Relaxed structures: Fm-3m MgO(100) on F-43m CdSe(100)

4 cells of MgO(100) on 2 of CdSe(100), with [01-1] along [001]; the film is strained by +3.3% and +3.3% in the plane and −1.5% along its normal. The learned potential PET-MAD placed the film on the substrate, for up to three pairs of terminations. DFT then relaxed up to 6 Å on each side of the interface, with the rest of the substrate held and the rest of the film rigid, and the same atoms of each slab alone.

The interface (16 Cd, 36 Mg, 36 O and 16 Se atoms), relaxed in r2SCAN+rVV10:
104
Lattice="4.3211 4.3211 0 -4.3211 4.3211 0 0 0 56" pbc="T T F"
Cd 4.313 4.314 7.518
Se -1.885 4.318 7.636
Se 1.869 4.32 7.637
Cd 2.156 2.158 9.193
Cd 2.156 6.48 9.196
Se -0.004 2.148 10.744
Se -0.006 6.495 10.744
Cd 0 0 12.261
Cd 0 4.321 12.261
Se -2.16 4.321 13.788
Se 2.16 4.321 13.788
Cd -2.161 2.161 15.316
Cd 2.161 2.161 15.316
Se 0 2.161 16.844
Se 0 6.482 16.844
Cd 0 0 18.371
Cd 0 4.321 18.371
Se -2.16 4.321 19.899
Se 2.16 4.321 19.899
Cd -2.161 2.161 21.427
Cd 2.161 2.161 21.427
Se 0 2.161 22.955
Se 0 6.482 22.955
Cd 0 0 24.482
Cd 0 4.321 24.482
Se -2.148 4.32 25.994
Se 2.148 4.32 25.994
Cd -2.159 2.16 27.524
Cd -2.159 6.481 27.523
Se 0.001 1.866 29.053
Se 0.001 6.775 29.053
Cd 0.002 4.32 29.572
O 0.002 4.32 31.879
Mg 0.002 2.102 31.973
O -2.158 2.16 32.012
O -2.158 6.481 32.012
Mg 0.002 6.539 31.973
O -4.319 4.32 32.063
Mg -2.221 4.32 32.056
Mg 2.226 4.32 32.056
Mg -2.158 2.16 34.068
O 0.002 2.176 34.068
Mg -4.319 4.32 34.096
O -2.142 4.32 34.081
Mg 0.002 4.32 34.068
O 2.147 4.32 34.081
Mg -2.158 6.481 34.068
O 0.002 6.465 34.068
O -2.158 2.16 36.137
Mg 0.002 2.165 36.136
O -4.319 4.32 36.137
Mg -2.153 4.32 36.143
O 0.002 4.32 36.141
Mg 2.157 4.32 36.143
O -2.158 6.481 36.137
Mg 0.002 6.475 36.136
Mg -2.158 2.16 38.202
O 0.002 2.16 38.202
Mg -4.319 4.32 38.202
O -2.158 4.32 38.202
Mg 0.002 4.32 38.202
O 2.163 4.32 38.202
Mg -2.158 6.481 38.202
O 0.002 6.481 38.202
O -2.158 2.16 40.263
Mg 0.002 2.16 40.263
O -4.319 4.32 40.263
Mg -2.158 4.32 40.263
O 0.002 4.32 40.263
Mg 2.163 4.32 40.263
O -2.158 6.481 40.263
Mg 0.002 6.481 40.263
Mg -2.158 2.16 42.324
O 0.002 2.16 42.324
Mg -4.319 4.32 42.324
O -2.158 4.32 42.324
Mg 0.002 4.32 42.324
O 2.163 4.32 42.324
Mg -2.158 6.481 42.324
O 0.002 6.481 42.324
Mg 0 2.159 44.388
Mg -2.161 4.319 44.388
O 0.001 4.319 44.374
Mg 2.16 4.319 44.388
O -2.16 6.479 44.374
Mg -0.001 6.48 44.388
O 2.161 6.479 44.374
O 0.001 8.64 44.374
O 0 2.157 46.433
O -2.16 4.318 46.433
O 2.16 4.318 46.433
O 0 6.478 46.433
Mg -2.158 2.159 46.451
Mg -4.318 4.319 46.451
Mg 0.003 4.319 46.451
Mg -2.158 6.48 46.451
Mg 0.003 2.157 48.504
Mg -2.158 4.317 48.504
O 0.002 4.317 48.527
Mg 2.163 4.317 48.504
O -2.159 6.478 48.527
Mg 0.003 6.478 48.504
O 2.162 6.478 48.527
O 0.002 8.639 48.527

The strained slab of Fm-3m MgO(100) alone (36 Mg and 36 O atoms), relaxed in r2SCAN+rVV10:
72
Lattice="4.3211 4.3211 0 -4.3211 4.3211 0 0 0 30.24" pbc="T T F"
O -2.157 2.161 6.843
O -4.318 4.322 6.843
O 0.003 4.322 6.843
O -2.157 6.482 6.843
Mg 0.004 2.161 6.888
Mg -2.157 4.322 6.888
Mg 2.164 4.322 6.888
Mg 0.004 6.482 6.888
Mg -2.157 2.161 8.928
O 0.003 2.161 8.936
Mg -4.318 4.322 8.928
O -2.157 4.322 8.936
Mg 0.003 4.322 8.928
O 2.164 4.322 8.936
Mg -2.157 6.482 8.928
O 0.004 6.482 8.936
O -2.157 2.161 10.995
Mg 0.003 2.161 10.997
O -4.317 4.322 10.995
Mg -2.157 4.322 10.997
O 0.003 4.322 10.995
Mg 2.164 4.322 10.997
O -2.157 6.482 10.995
Mg 0.004 6.482 10.997
Mg -2.157 2.162 13.059
O 0.004 2.162 13.059
Mg -4.317 4.322 13.059
O -2.157 4.322 13.059
Mg 0.004 4.322 13.059
O 2.164 4.322 13.059
Mg -2.157 6.483 13.059
O 0.004 6.483 13.059
O -2.157 2.162 15.12
Mg 0.004 2.162 15.12
O -4.317 4.322 15.12
Mg -2.157 4.322 15.12
O 0.004 4.322 15.12
Mg 2.164 4.322 15.12
O -2.157 6.483 15.12
Mg 0.004 6.483 15.12
Mg -2.157 2.162 17.181
O 0.004 2.162 17.181
Mg -4.317 4.322 17.181
O -2.157 4.322 17.181
Mg 0.004 4.322 17.181
O 2.164 4.322 17.181
Mg -2.157 6.483 17.181
O 0.004 6.483 17.181
O -2.159 2.16 19.23
Mg 0.001 2.16 19.245
O -4.319 4.32 19.23
Mg -2.16 4.321 19.245
O 0.002 4.32 19.23
Mg 2.161 4.321 19.245
O -2.159 6.481 19.23
Mg 0.001 6.481 19.245
Mg -2.156 2.161 21.308
O 0.001 2.159 21.29
Mg -4.317 4.321 21.308
O -2.159 4.32 21.29
Mg 0.004 4.321 21.308
O 2.162 4.32 21.29
Mg -2.156 6.482 21.308
O 0.001 6.48 21.29
O -2.158 2.159 23.384
Mg 0.004 2.159 23.36
O -4.318 4.319 23.384
Mg -2.157 4.319 23.36
O 0.003 4.319 23.384
Mg 2.164 4.319 23.36
O -2.158 6.48 23.384
Mg 0.004 6.48 23.36

The interface (16 Cd, 36 Mg, 36 O and 16 Se atoms), relaxed in r2SCAN+rVV10:
104
Lattice="4.3211 4.3211 0 -4.3211 4.3211 0 0 0 57.6" pbc="T T F"
Se 2.143 4.314 6.7
Cd 2.156 2.676 8.584
Cd 2.163 5.965 8.573
Se -0.008 2.163 10.036
Se -0.001 6.483 10.03
Cd -4.298 4.322 11.577
Cd -0.021 4.327 11.579
Se -2.16 4.321 13.098
Se 2.16 4.321 13.098
Cd -2.161 2.161 14.625
Cd 2.161 2.161 14.625
Se 0 2.161 16.153
Se 0 6.482 16.153
Cd 0 0 17.681
Cd 0 4.321 17.681
Se -2.16 4.321 19.209
Se 2.16 4.321 19.209
Cd -2.161 2.161 20.736
Cd 2.161 2.161 20.736
Se 0 2.161 22.264
Se 0 6.482 22.264
Cd 0 0 23.792
Cd 0 4.321 23.792
Se -2.16 4.321 25.32
Se 2.16 4.321 25.32
Cd 2.155 6.474 26.822
Cd 2.157 2.19 26.87
Se -0.034 2.077 28.383
Se 0.024 6.394 28.387
Cd -0.53 4.148 29.86
Cd -3.807 4.152 29.855
Se -2.17 5.041 31.535
Mg -0.05 2.192 34.403
O 2.109 2.207 34.366
Mg -2.211 4.336 34.353
O -0.037 4.352 34.354
Mg 2.109 4.356 34.413
O 4.257 4.352 34.351
Mg -0.052 6.513 34.403
O 2.109 6.503 34.354
O -0.052 2.193 36.447
Mg 2.109 2.189 36.44
O -2.212 4.352 36.434
Mg -0.054 4.354 36.438
Mg 4.273 4.354 36.437
O -0.051 6.514 36.447
Mg 2.109 6.516 36.439
O 2.11 4.355 36.454
Mg -0.051 2.194 38.508
O 2.109 2.192 38.506
Mg -2.212 4.354 38.506
O -0.053 4.355 38.506
Mg 2.109 4.355 38.508
O 4.271 4.355 38.506
Mg -0.051 6.515 38.508
O 2.109 6.517 38.507
O -0.051 2.194 40.571
Mg 2.109 2.194 40.571
O -2.212 4.355 40.571
Mg -0.051 4.355 40.571
O 2.109 4.355 40.571
Mg 4.27 4.355 40.571
O -0.051 6.515 40.571
Mg 2.109 6.515 40.571
Mg -0.051 2.194 42.631
O 2.109 2.194 42.631
Mg -2.212 4.355 42.631
O -0.051 4.355 42.631
Mg 2.109 4.355 42.631
O 4.27 4.355 42.631
Mg -0.051 6.515 42.631
O 2.109 6.515 42.631
O -0.051 2.194 44.692
Mg 2.109 2.194 44.692
O -2.212 4.355 44.692
Mg -0.051 4.355 44.692
O 2.109 4.355 44.692
Mg 4.27 4.355 44.692
O -0.051 6.515 44.692
Mg 2.109 6.515 44.692
O 2.108 2.192 46.742
O -0.053 4.353 46.742
O 4.268 4.353 46.742
O 2.108 6.513 46.742
Mg -0.054 2.193 46.756
Mg -2.215 4.353 46.756
Mg 2.106 4.353 46.756
Mg -0.054 6.514 46.756
O -0.054 2.192 48.801
Mg 2.11 2.193 48.819
O -2.214 4.352 48.801
Mg -0.051 4.354 48.819
O 2.107 4.352 48.801
Mg 4.27 4.354 48.819
O -0.054 6.513 48.801
Mg 2.11 6.514 48.819
Mg -0.051 2.191 50.872
O 2.108 2.191 50.895
Mg -2.212 4.352 50.872
O -0.052 4.352 50.895
Mg 2.109 4.352 50.872
O 4.269 4.352 50.895
Mg -0.051 6.512 50.872
O 2.108 6.512 50.895
